Relaxed structures: Cu2Al3 with Fe on 1 of 8 Cu sites

The cell and atoms relaxed within their starting symmetry. The learned potential PET-MAD chose the sites of any additives.

The crystal (Al12Cu7Fe), relaxed in r2SCAN:
{"group": "Cm", "cell": {"a": 9.845, "b": 8.213, "c": 8.651, "beta": 124.56}, "sites": [["Al", "2a", 0.0032, 0.5, 0.9985], ["Al", "2a", 0.0075, 0, 0.9912], ["Al", "2a", 0.1507, 0, 0.667], ["Al", "2a", 0.16, 0.5, 0.6715], ["Al", "2a", 0.3437, 0, 0.3324], ["Al", "2a", 0.35, 0.5, 0.3504], ["Al", "4b", 0.0861, 0.2382, 0.8251], ["Al", "4b", 0.2606, 0.2564, 0.5052], ["Al", "4b", 0.4032, 0.2542, 0.1642], ["Cu", "2a", 0.0889, 0.5, 0.3311], ["Cu", "2a", 0.0926, 0, 0.3317], ["Cu", "2a", 0.4073, 0, 0.6661], ["Cu", "4b", 0.1573, 0.251, 0.1674], ["Cu", "4b", 0.3397, 0.2499, 0.8352], ["Fe", "2a", 0.4024, 0.5, 0.666]]}
